Relaxed structures from a DFT study of S substituting for Ni at the metastable form of the coincidence interface of NiAl(110) with N-terminated wurtzite AlN(000-1)

They can include metastable forms and reference structures, such as a clean host or a free molecule. Learned potentials proposed many of the starting structures, and made any amorphous part.

A slab (Al98N44Ni53S, net moment 6.8 μB), relaxed in r2SCAN with the first 38 atoms held:
196
Lattice="0 8.0993 0 -11.4542 0 0 0 0 35.63" pbc="T T F"
N -9.821 0.411 13.834
N -4.625 1.876 13.835
N -7.736 2.589 13.781
N -10.871 3.323 13.76
N -2.55 4.084 13.802
N -5.661 4.83 13.828
N -8.753 5.549 13.825
N -0.423 6.28 13.809
N -3.589 7.029 13.772
N -6.723 7.764 13.758
N -1.492 1.144 13.863
Al -2.197 5.852 14.303
Al -3.248 0.661 14.429
Al -6.376 1.395 14.372
Al -9.485 2.189 14.405
Al -10.5 5.042 14.375
Al -5.342 6.616 14.374
Al -1.157 2.929 14.454
Al -4.289 3.638 14.496
Al -7.391 4.315 14.469
Al -8.442 7.317 14.474
Al -0.1 8.026 14.504
Ni -9.312 3.598 16.742
Ni -6.408 7.71 16.663
Ni -3.569 7.716 16.778
Al -7.868 1.613 16.922
Al -4.984 1.639 16.898
Al -2.144 1.629 16.937
Ni -6.478 3.649 16.888
Ni -0.73 3.635 16.87
Ni -3.63 3.664 16.94
Ni -9.245 7.667 16.92
Al -10.753 1.602 16.951
Al -10.72 5.675 17.004
Al -7.865 5.667 16.959
Al -5.024 5.658 16.972
Al -2.141 5.668 17.018
Ni -0.677 7.699 16.954
N -6.367 1.45 6.545
N -4.283 3.671 6.54
N -10.532 5.139 6.514
N -0.119 8.079 6.499
N -3.243 0.728 6.624
N -9.49 2.199 6.629
N -1.165 2.924 6.631
N -7.407 4.399 6.618
N -2.197 5.879 6.639
N -5.324 6.611 6.551
N -8.446 7.353 6.626
Al -9.89 0.412 6.948
Al -1.443 1.111 6.946
Al -4.662 1.942 6.92
Al -5.61 4.864 6.918
Al -0.391 6.337 6.904
Al -6.646 7.802 6.928
Al -7.696 2.594 6.961
Al -10.859 3.439 6.965
Al -2.588 4.093 6.973
Al -8.841 5.564 6.952
Al -3.629 7.044 6.976
N -9.813 0.405 8.892
N -1.506 1.153 8.891
N -4.601 1.864 8.894
N -7.755 2.628 8.901
N -10.869 3.333 8.909
N -2.522 4.093 8.911
N -5.671 4.809 8.892
N -8.77 5.562 8.895
N -0.459 6.295 8.901
N -3.558 7.034 8.92
N -6.716 7.764 8.903
Al -3.238 0.702 9.441
Al -6.358 1.428 9.38
Al -9.488 2.158 9.433
Al -1.162 2.898 9.438
Al -4.287 3.632 9.395
Al -7.402 4.382 9.434
Al -10.53 5.114 9.389
Al -2.183 5.85 9.441
Al -5.333 6.575 9.38
Al -8.447 7.32 9.43
Al -0.121 8.057 9.394
N -6.363 1.452 11.325
N -9.49 2.177 11.346
N -4.291 3.659 11.337
N -10.521 5.129 11.337
N -5.331 6.599 11.325
N -8.465 7.338 11.348
N -0.123 8.086 11.344
N -3.239 0.723 11.365
N -1.17 2.917 11.352
N -7.407 4.394 11.354
N -2.197 5.866 11.37
Al -6.712 7.788 11.837
Al -9.833 0.425 11.903
Al -1.494 1.164 11.92
Al -4.625 1.906 11.886
Al -7.742 2.629 11.862
Al -10.872 3.365 11.854
Al -2.551 4.099 11.882
Al -5.661 4.844 11.889
Al -8.776 5.579 11.894
Al -0.437 6.321 11.871
Al -3.59 7.057 11.851
Ni -6.435 1.631 18.948
Al -10.716 3.633 18.888
Al -7.884 3.63 18.886
Al -5.027 3.644 18.929
Al -2.145 3.646 18.924
Al -10.714 7.69 18.941
Al -7.834 7.691 18.893
Al -5.024 7.703 18.855
Al -2.167 7.701 18.912
Ni -9.284 1.59 18.952
Ni -3.597 1.636 18.977
Ni -0.717 1.614 18.977
Ni -9.265 5.661 18.995
Ni -6.45 5.652 18.997
Ni -3.61 5.677 18.974
Ni -0.696 5.671 18.978
Ni -9.291 3.642 20.916
Ni -0.7 3.646 20.93
Ni -6.44 7.7 20.936
Ni -3.596 7.698 20.93
Al -10.724 1.619 20.964
Al -7.866 1.617 20.968
Al -5.019 1.62 20.971
Al -2.148 1.62 20.97
Ni -6.45 3.641 20.961
Ni -3.587 3.65 20.962
Al -10.717 5.67 20.983
Al -7.863 5.672 21.003
Al -5.022 5.676 20.989
Al -2.149 5.674 20.974
Ni -9.281 7.694 20.973
Ni -0.708 7.694 20.965
Ni -9.302 1.634 22.979
Ni -6.449 1.636 23.003
Ni -3.585 1.621 22.978
Ni -0.696 1.617 22.981
Al -5.017 3.649 22.98
Al -2.14 3.648 22.962
Al -10.716 3.651 22.976
Al -7.882 3.651 22.977
Ni -9.288 5.681 23.023
Ni -6.448 5.669 23.036
Ni -3.594 5.673 22.994
Ni -0.695 5.678 22.985
Al -10.714 7.697 23
Al -7.868 7.699 23.012
Al -5.026 7.697 22.984
Al -2.149 7.695 22.98
Al -10.711 1.615 25.011
Al -7.887 1.612 25.004
Al -5.018 1.614 25.008
Al -2.146 1.613 24.963
Ni -6.458 3.617 25.003
Ni -0.709 3.642 24.976
Ni -9.26 3.657 25.041
Ni -3.59 3.657 24.989
Al -10.714 5.665 25.026
Al -2.137 5.673 24.965
Ni -3.614 7.681 25.009
Ni -0.675 7.692 25.022
Al -7.84 5.666 25.077
Al -5.045 5.67 25.055
Ni -9.288 7.664 25.098
Ni -6.459 7.706 25.066
Ni -9.301 1.633 27.026
Ni -6.461 1.602 27.03
Ni -3.56 1.592 26.959
Ni -0.734 1.584 26.966
Al -10.775 3.631 26.985
Al -2.141 3.627 26.978
Al -4.997 3.65 26.978
Ni -3.522 5.675 26.978
Ni -0.733 5.686 26.982
Al -2.146 7.693 26.971
Al -7.853 3.59 27.088
Ni -9.297 5.673 27.078
Al -10.691 7.699 27.143
Al -7.893 7.737 27.104
Al -5.049 7.676 27.072
Ni -3.525 3.632 28.899
Ni -0.784 3.633 28.923
Ni -6.24 3.725 28.935
S -7.874 5.218 28.93
Ni -3.545 7.675 28.89
Ni -0.814 7.707 28.927
Al -10.814 1.64 29.03
Al -4.941 1.63 29.002
Ni -9.556 3.754 28.952
Al -2.17 1.609 29.134
Al -4.84 5.642 29.088
Al -10.918 5.688 29.103
Al -2.148 5.665 29.151

A slab (Al98N44Ni54, net moment 6.8 μB), relaxed in r2SCAN with the first 38 atoms held:
196
Lattice="0 8.0993 0 -11.4542 0 0 0 0 35.63" pbc="T T F"
N -9.821 0.411 13.834
N -4.625 1.876 13.835
N -7.736 2.589 13.781
N -10.871 3.323 13.76
N -2.55 4.084 13.802
N -5.661 4.83 13.828
N -8.753 5.549 13.825
N -0.423 6.28 13.809
N -3.589 7.029 13.772
N -6.723 7.764 13.758
N -1.492 1.144 13.863
Al -2.197 5.852 14.303
Al -3.248 0.661 14.429
Al -6.376 1.395 14.372
Al -9.485 2.189 14.405
Al -10.5 5.042 14.375
Al -5.342 6.616 14.374
Al -1.157 2.929 14.454
Al -4.289 3.638 14.496
Al -7.391 4.315 14.469
Al -8.442 7.317 14.474
Al -0.1 8.026 14.504
Ni -9.312 3.598 16.742
Ni -6.408 7.71 16.663
Ni -3.569 7.716 16.778
Al -7.868 1.613 16.922
Al -4.984 1.639 16.898
Al -2.144 1.629 16.937
Ni -6.478 3.649 16.888
Ni -0.73 3.635 16.87
Ni -3.63 3.664 16.94
Ni -9.245 7.667 16.92
Al -10.753 1.602 16.951
Al -10.72 5.675 17.004
Al -7.865 5.667 16.959
Al -5.024 5.658 16.972
Al -2.141 5.668 17.018
Ni -0.677 7.699 16.954
N -6.367 1.45 6.546
N -4.283 3.671 6.541
N -10.532 5.139 6.515
N -0.119 8.078 6.5
N -3.243 0.728 6.624
N -9.49 2.199 6.629
N -1.165 2.924 6.631
N -7.407 4.399 6.619
N -2.197 5.879 6.639
N -5.324 6.611 6.552
N -8.447 7.353 6.625
Al -9.89 0.412 6.948
Al -1.443 1.11 6.947
Al -4.662 1.942 6.921
Al -5.611 4.864 6.919
Al -0.391 6.337 6.904
Al -6.646 7.802 6.928
Al -7.696 2.593 6.962
Al -10.859 3.439 6.965
Al -2.587 4.093 6.974
Al -8.841 5.564 6.952
Al -3.629 7.045 6.976
N -9.813 0.405 8.892
N -1.506 1.153 8.892
N -4.601 1.864 8.895
N -7.755 2.628 8.901
N -10.869 3.333 8.91
N -2.522 4.093 8.912
N -5.671 4.809 8.892
N -8.77 5.562 8.895
N -0.459 6.295 8.902
N -3.558 7.034 8.92
N -6.716 7.764 8.903
Al -3.238 0.702 9.441
Al -6.358 1.428 9.38
Al -9.488 2.158 9.433
Al -1.162 2.898 9.439
Al -4.287 3.633 9.395
Al -7.402 4.382 9.434
Al -10.53 5.114 9.389
Al -2.183 5.85 9.442
Al -5.333 6.575 9.38
Al -8.447 7.32 9.43
Al -0.121 8.058 9.394
N -6.363 1.452 11.326
N -9.49 2.177 11.346
N -4.291 3.659 11.337
N -10.521 5.129 11.338
N -5.331 6.599 11.326
N -8.465 7.338 11.348
N -0.123 8.087 11.344
N -3.239 0.723 11.365
N -1.17 2.917 11.353
N -7.407 4.394 11.354
N -2.197 5.866 11.37
Al -6.712 7.788 11.837
Al -9.833 0.425 11.902
Al -1.493 1.164 11.92
Al -4.625 1.907 11.886
Al -7.742 2.629 11.862
Al -10.872 3.365 11.854
Al -2.551 4.099 11.882
Al -5.661 4.844 11.888
Al -8.776 5.579 11.894
Al -0.437 6.321 11.871
Al -3.59 7.057 11.851
Al -10.716 3.633 18.888
Al -7.885 3.632 18.886
Al -5.026 3.645 18.928
Al -2.146 3.645 18.923
Al -10.714 7.69 18.942
Al -7.835 7.692 18.892
Al -5.024 7.704 18.855
Al -2.168 7.701 18.914
Ni -9.284 1.591 18.953
Ni -6.435 1.633 18.95
Ni -3.597 1.636 18.979
Ni -0.717 1.614 18.979
Ni -9.267 5.664 18.992
Ni -6.449 5.654 18.998
Ni -3.609 5.678 18.972
Ni -0.697 5.671 18.975
Ni -9.291 3.639 20.917
Ni -0.701 3.643 20.926
Ni -6.439 7.694 20.934
Ni -3.596 7.698 20.935
Al -10.723 1.616 20.968
Al -7.866 1.615 20.97
Al -5.019 1.618 20.974
Al -2.149 1.618 20.974
Ni -6.449 3.643 20.959
Ni -3.588 3.646 20.964
Al -10.722 5.668 20.979
Al -7.867 5.669 20.996
Al -5.017 5.673 20.985
Al -2.148 5.673 20.971
Ni -9.28 7.692 20.976
Ni -0.711 7.695 20.967
Ni -9.294 1.62 22.991
Ni -6.448 1.63 22.994
Ni -3.589 1.617 22.988
Ni -0.698 1.609 22.984
Al -10.721 3.644 22.97
Al -7.878 3.642 22.979
Al -5.02 3.643 22.988
Al -2.136 3.644 22.958
Ni -9.295 5.673 23.011
Ni -6.447 5.658 23.012
Ni -3.588 5.668 22.987
Ni -0.7 5.679 22.986
Al -10.714 7.694 22.999
Al -7.861 7.696 23.017
Al -5.028 7.694 22.992
Al -2.152 7.693 22.988
Al -10.709 1.616 25.015
Al -7.871 1.616 25.026
Al -5.032 1.616 25.018
Al -2.143 1.609 24.972
Ni -9.279 3.644 25.018
Ni -6.468 3.644 25.027
Ni -3.57 3.642 24.981
Ni -0.711 3.64 24.973
Al -10.714 5.669 25.021
Al -7.871 5.669 25.037
Al -5.028 5.67 25.023
Al -2.142 5.677 24.973
Ni -3.621 7.695 25.025
Ni -0.668 7.694 25.03
Ni -9.286 7.689 25.094
Ni -6.453 7.692 25.088
Ni -9.281 1.625 27.041
Ni -6.462 1.628 27.041
Ni -3.563 1.595 26.974
Ni -0.724 1.591 26.971
Al -10.77 3.643 26.968
Al -4.971 3.642 26.97
Al -2.141 3.642 26.988
Ni -9.281 5.66 27.048
Ni -6.46 5.657 27.047
Ni -3.56 5.69 26.974
Ni -0.724 5.695 26.976
Al -2.146 7.693 26.971
Al -7.873 3.642 27.139
Al -10.667 7.692 27.142
Al -5.073 7.692 27.139
Al -7.868 7.692 27.161
Ni -9.536 3.64 28.882
Ni -6.206 3.644 28.883
Ni -3.522 3.642 28.919
Ni -0.765 3.642 28.918
Ni -3.488 7.693 28.912
Ni -0.801 7.693 28.913
Al -10.812 1.613 29.044
Al -4.933 1.614 29.042
Al -10.811 5.669 29.045
Al -4.93 5.673 29.045
Al -2.144 1.625 29.142
Al -2.144 5.66 29.144

A slab (Al98N44Ni53S, net moment 6.8 μB), relaxed in r2SCAN with the first 38 atoms held:
196
Lattice="0 8.0993 0 -11.4542 0 0 0 0 35.63" pbc="T T F"
N -9.821 0.411 13.834
N -4.625 1.876 13.835
N -7.736 2.589 13.781
N -10.871 3.323 13.76
N -2.55 4.084 13.802
N -5.661 4.83 13.828
N -8.753 5.549 13.825
N -0.423 6.28 13.809
N -3.589 7.029 13.772
N -6.723 7.764 13.758
N -1.492 1.144 13.863
Al -2.197 5.852 14.303
Al -3.248 0.661 14.429
Al -6.376 1.395 14.372
Al -9.485 2.189 14.405
Al -10.5 5.042 14.375
Al -5.342 6.616 14.374
Al -1.157 2.929 14.454
Al -4.289 3.638 14.496
Al -7.391 4.315 14.469
Al -8.442 7.317 14.474
Al -0.1 8.026 14.504
Ni -9.312 3.598 16.742
Ni -6.408 7.71 16.663
Ni -3.569 7.716 16.778
Al -7.868 1.613 16.922
Al -4.984 1.639 16.898
Al -2.144 1.629 16.937
Ni -6.478 3.649 16.888
Ni -0.73 3.635 16.87
Ni -3.63 3.664 16.94
Ni -9.245 7.667 16.92
Al -10.753 1.602 16.951
Al -10.72 5.675 17.004
Al -7.865 5.667 16.959
Al -5.024 5.658 16.972
Al -2.141 5.668 17.018
Ni -0.677 7.699 16.954
N -6.366 1.45 6.546
N -4.283 3.671 6.541
N -10.532 5.139 6.514
N -0.119 8.079 6.5
N -3.243 0.728 6.624
N -9.49 2.199 6.629
N -1.164 2.924 6.631
N -7.407 4.399 6.618
N -2.197 5.879 6.639
N -5.324 6.611 6.551
N -8.446 7.353 6.626
Al -9.89 0.412 6.948
Al -1.443 1.111 6.947
Al -4.662 1.942 6.921
Al -5.611 4.865 6.918
Al -0.391 6.337 6.904
Al -6.646 7.802 6.928
Al -7.696 2.593 6.961
Al -10.859 3.44 6.965
Al -2.588 4.093 6.974
Al -8.842 5.564 6.952
Al -3.63 7.045 6.976
N -9.813 0.405 8.892
N -1.506 1.153 8.892
N -4.601 1.864 8.894
N -7.754 2.628 8.901
N -10.869 3.333 8.909
N -2.522 4.093 8.911
N -5.671 4.809 8.892
N -8.77 5.562 8.895
N -0.459 6.295 8.902
N -3.558 7.034 8.92
N -6.716 7.764 8.903
Al -3.238 0.702 9.441
Al -6.358 1.428 9.38
Al -9.488 2.158 9.433
Al -1.162 2.898 9.439
Al -4.287 3.633 9.395
Al -7.402 4.382 9.434
Al -10.53 5.114 9.389
Al -2.183 5.85 9.442
Al -5.333 6.575 9.38
Al -8.447 7.32 9.431
Al -0.121 8.058 9.394
N -6.363 1.452 11.326
N -9.49 2.177 11.346
N -4.291 3.659 11.337
N -10.521 5.129 11.338
N -5.331 6.599 11.325
N -8.465 7.338 11.348
N -0.123 8.087 11.344
N -3.239 0.724 11.365
N -1.17 2.917 11.353
N -7.407 4.394 11.354
N -2.197 5.866 11.37
Al -6.712 7.788 11.837
Al -9.833 0.425 11.903
Al -1.493 1.164 11.92
Al -4.625 1.907 11.886
Al -7.742 2.629 11.862
Al -10.872 3.365 11.854
Al -2.551 4.099 11.882
Al -5.661 4.844 11.888
Al -8.776 5.579 11.893
Al -0.437 6.321 11.872
Al -3.59 7.057 11.851
Al -10.712 3.632 18.889
Al -7.884 3.631 18.89
Al -5.028 3.644 18.928
Al -2.147 3.645 18.922
Al -10.716 7.689 18.943
Al -7.831 7.692 18.894
Al -5.023 7.704 18.856
Al -2.169 7.7 18.914
Ni -9.282 1.588 18.955
Ni -6.433 1.632 18.951
Ni -3.599 1.636 18.979
Ni -0.718 1.614 18.98
Ni -9.266 5.666 18.991
Ni -6.447 5.655 18.995
Ni -3.609 5.676 18.97
Ni -0.699 5.669 18.974
Ni -9.287 3.639 20.928
Ni -0.704 3.641 20.922
Ni -6.431 7.691 20.941
Ni -3.598 7.699 20.939
Al -10.722 1.615 20.965
Al -7.858 1.614 20.972
Al -5.019 1.616 20.978
Al -2.156 1.617 20.972
Ni -6.442 3.642 20.964
Ni -3.595 3.644 20.963
Al -10.727 5.667 20.973
Al -7.86 5.667 20.99
Al -5.011 5.673 20.985
Al -2.154 5.673 20.969
Ni -9.279 7.691 20.973
Ni -0.718 7.695 20.973
Ni -9.292 1.607 22.981
Ni -6.433 1.623 23.011
Ni -3.594 1.619 22.996
Ni -0.71 1.621 22.968
Al -10.715 3.644 22.966
Al -7.873 3.64 22.981
Al -5.02 3.641 23
Al -2.148 3.643 22.951
Ni -9.297 5.687 22.983
Ni -6.428 5.659 23.005
Ni -3.582 5.665 22.998
Ni -0.719 5.668 22.976
Al -10.73 7.694 22.997
Al -7.855 7.696 23.009
Al -5.016 7.693 23.01
Al -2.152 7.693 22.998
Ni -0.729 3.634 24.942
Al -10.722 1.611 24.989
Al -7.876 1.611 25.017
Al -2.136 1.604 24.984
Ni -9.26 3.642 25.018
Ni -6.474 3.648 25.044
Ni -3.566 3.637 24.985
Al -10.744 5.669 24.982
Al -7.877 5.674 24.994
Al -4.995 5.676 25.033
Al -2.129 5.679 25.016
Ni -0.683 7.695 25.045
Al -5.02 1.612 25.052
Ni -9.3 7.69 25.065
Ni -6.458 7.695 25.093
Ni -3.578 7.695 25.051
Al -10.76 3.636 26.886
Ni -9.344 5.698 26.941
Ni -9.318 1.558 27.006
Ni -3.491 1.583 27.027
Ni -0.7 1.62 27.009
Ni -6.523 1.651 27.042
Al -4.962 3.641 26.976
Al -2.141 3.651 26.96
Ni -6.468 5.64 26.963
Ni -3.51 5.709 27.067
Ni -0.656 5.661 27.082
Al -5.083 7.705 27.105
Al -2.09 7.686 27.054
Al -7.97 3.623 27.216
Al -10.728 7.686 27.155
Al -7.884 7.663 27.209
Al -10.626 1.979 28.933
Ni -6.233 3.671 28.88
Ni -3.496 3.67 28.914
Ni -0.797 3.666 28.896
Ni -7.922 5.459 28.874
Ni -3.639 7.703 28.95
Al -4.966 1.662 29.006
Al -10.366 5.144 29.047
Al -5.061 5.69 29.034
Al -2.082 1.604 29.163
Al -2.064 5.722 29.17
S -1.982 7.705 30.445

A slab (Al98N44Ni53S, net moment 6.8 μB), relaxed in r2SCAN with the first 38 atoms held:
196
Lattice="0 8.0993 0 -11.4542 0 0 0 0 35.63" pbc="T T F"
N -9.821 0.411 13.834
N -4.625 1.876 13.835
N -7.736 2.589 13.781
N -10.871 3.323 13.76
N -2.55 4.084 13.802
N -5.661 4.83 13.828
N -8.753 5.549 13.825
N -0.423 6.28 13.809
N -3.589 7.029 13.772
N -6.723 7.764 13.758
N -1.492 1.144 13.863
Al -2.197 5.852 14.303
Al -3.248 0.661 14.429
Al -6.376 1.395 14.372
Al -9.485 2.189 14.405
Al -10.5 5.042 14.375
Al -5.342 6.616 14.374
Al -1.157 2.929 14.454
Al -4.289 3.638 14.496
Al -7.391 4.315 14.469
Al -8.442 7.317 14.474
Al -0.1 8.026 14.504
Ni -9.312 3.598 16.742
Ni -6.408 7.71 16.663
Ni -3.569 7.716 16.778
Al -7.868 1.613 16.922
Al -4.984 1.639 16.898
Al -2.144 1.629 16.937
Ni -6.478 3.649 16.888
Ni -0.73 3.635 16.87
Ni -3.63 3.664 16.94
Ni -9.245 7.667 16.92
Al -10.753 1.602 16.951
Al -10.72 5.675 17.004
Al -7.865 5.667 16.959
Al -5.024 5.658 16.972
Al -2.141 5.668 17.018
Ni -0.677 7.699 16.954
N -6.366 1.45 6.545
N -4.283 3.671 6.541
N -10.532 5.139 6.515
N -0.119 8.078 6.5
N -3.243 0.728 6.624
N -9.49 2.199 6.629
N -1.164 2.923 6.63
N -7.407 4.4 6.618
N -2.197 5.879 6.639
N -5.324 6.611 6.551
N -8.446 7.353 6.626
Al -9.89 0.412 6.948
Al -1.443 1.11 6.946
Al -4.662 1.941 6.921
Al -5.61 4.865 6.919
Al -0.391 6.337 6.904
Al -6.646 7.803 6.928
Al -7.696 2.594 6.961
Al -10.859 3.439 6.965
Al -2.587 4.093 6.974
Al -8.842 5.564 6.952
Al -3.63 7.044 6.977
N -9.813 0.405 8.892
N -1.506 1.153 8.891
N -4.601 1.864 8.894
N -7.754 2.628 8.901
N -10.869 3.333 8.909
N -2.523 4.093 8.911
N -5.671 4.809 8.892
N -8.77 5.562 8.895
N -0.459 6.295 8.901
N -3.559 7.034 8.92
N -6.716 7.764 8.903
Al -3.238 0.702 9.441
Al -6.358 1.428 9.38
Al -9.488 2.158 9.433
Al -1.162 2.898 9.438
Al -4.288 3.632 9.395
Al -7.402 4.382 9.434
Al -10.53 5.114 9.389
Al -2.183 5.85 9.441
Al -5.333 6.576 9.38
Al -8.447 7.32 9.431
Al -0.121 8.057 9.393
N -6.363 1.452 11.325
N -9.49 2.177 11.346
N -4.291 3.659 11.337
N -10.521 5.129 11.337
N -5.331 6.599 11.326
N -8.465 7.338 11.349
N -0.123 8.087 11.344
N -3.239 0.724 11.366
N -1.17 2.917 11.352
N -7.407 4.394 11.354
N -2.197 5.866 11.37
Al -6.712 7.788 11.838
Al -9.833 0.425 11.903
Al -1.493 1.164 11.92
Al -4.625 1.907 11.886
Al -7.742 2.629 11.862
Al -10.872 3.365 11.854
Al -2.551 4.098 11.882
Al -5.661 4.844 11.889
Al -8.776 5.579 11.893
Al -0.437 6.321 11.872
Al -3.59 7.057 11.851
Ni -6.434 1.63 18.947
Al -10.716 3.63 18.891
Al -7.884 3.629 18.89
Al -5.027 3.642 18.93
Al -2.144 3.643 18.926
Al -10.715 7.688 18.94
Al -7.834 7.69 18.893
Al -5.024 7.702 18.854
Al -2.167 7.699 18.912
Ni -9.282 1.589 18.953
Ni -3.599 1.634 18.98
Ni -0.718 1.611 18.981
Ni -9.268 5.662 18.99
Ni -6.449 5.652 18.995
Ni -3.608 5.674 18.971
Ni -0.697 5.668 18.974
Ni -9.292 3.633 20.926
Ni -0.699 3.637 20.939
Ni -6.439 7.684 20.934
Ni -3.598 7.696 20.928
Al -10.718 1.613 20.966
Al -7.861 1.611 20.974
Al -5.024 1.614 20.976
Al -2.152 1.615 20.974
Ni -6.451 3.643 20.965
Ni -3.587 3.64 20.968
Al -10.725 5.662 20.976
Al -7.869 5.664 20.992
Al -5.013 5.669 20.982
Al -2.147 5.668 20.968
Ni -9.281 7.689 20.968
Ni -0.706 7.693 20.963
Ni -9.29 1.607 22.992
Ni -6.444 1.622 23.009
Ni -3.599 1.613 22.992
Ni -0.694 1.607 22.972
Al -10.716 3.637 22.988
Al -7.887 3.633 22.987
Al -5.018 3.637 22.988
Al -2.137 3.636 22.973
Ni -9.307 5.668 22.997
Ni -6.443 5.653 23.011
Ni -3.574 5.66 22.981
Ni -0.706 5.669 22.988
Al -10.712 7.69 23.001
Al -7.863 7.693 23.006
Al -5.027 7.689 22.99
Al -2.152 7.689 22.973
Al -10.719 1.613 24.998
Al -7.843 1.616 25.044
Al -2.138 1.61 24.957
Ni -3.588 3.614 24.999
Ni -0.7 3.636 25.004
Ni -6.467 3.665 25.018
Al -10.737 5.665 25.003
Al -7.883 5.666 24.983
Al -4.995 5.663 24.994
Al -2.146 5.66 24.993
Ni -3.594 7.7 25.003
Ni -0.695 7.687 25.006
Al -5.053 1.604 25.053
Ni -9.268 3.623 25.086
Ni -9.254 7.708 25.113
Ni -6.472 7.671 25.087
Ni -9.325 5.683 26.945
Ni -9.362 1.62 27.019
Ni -3.508 1.591 26.978
Ni -0.729 1.612 26.956
Al -5.007 3.61 26.981
Al -2.152 3.648 26.994
Ni -6.432 5.669 26.952
Ni -3.579 5.667 27.002
Ni -0.713 5.665 27.019
Al -5.019 7.684 27.042
Al -2.13 7.669 26.984
Al -10.731 3.654 27.086
Al -7.889 3.662 27.136
Al -10.718 7.683 27.102
Al -7.865 7.668 27.24
S -7.755 1.716 28.692
Ni -7.926 5.5 28.835
Ni -6.297 3.507 28.925
Ni -3.579 3.634 28.909
Ni -0.81 3.659 28.925
Ni -3.557 7.682 28.887
Ni -0.799 7.663 28.931
Al -10.892 1.62 29.013
Al -5.092 5.645 29.033
Al -10.646 5.656 29.019
Al -4.881 1.589 29.061
Al -2.188 5.661 29.141
Al -2.148 1.608 29.161
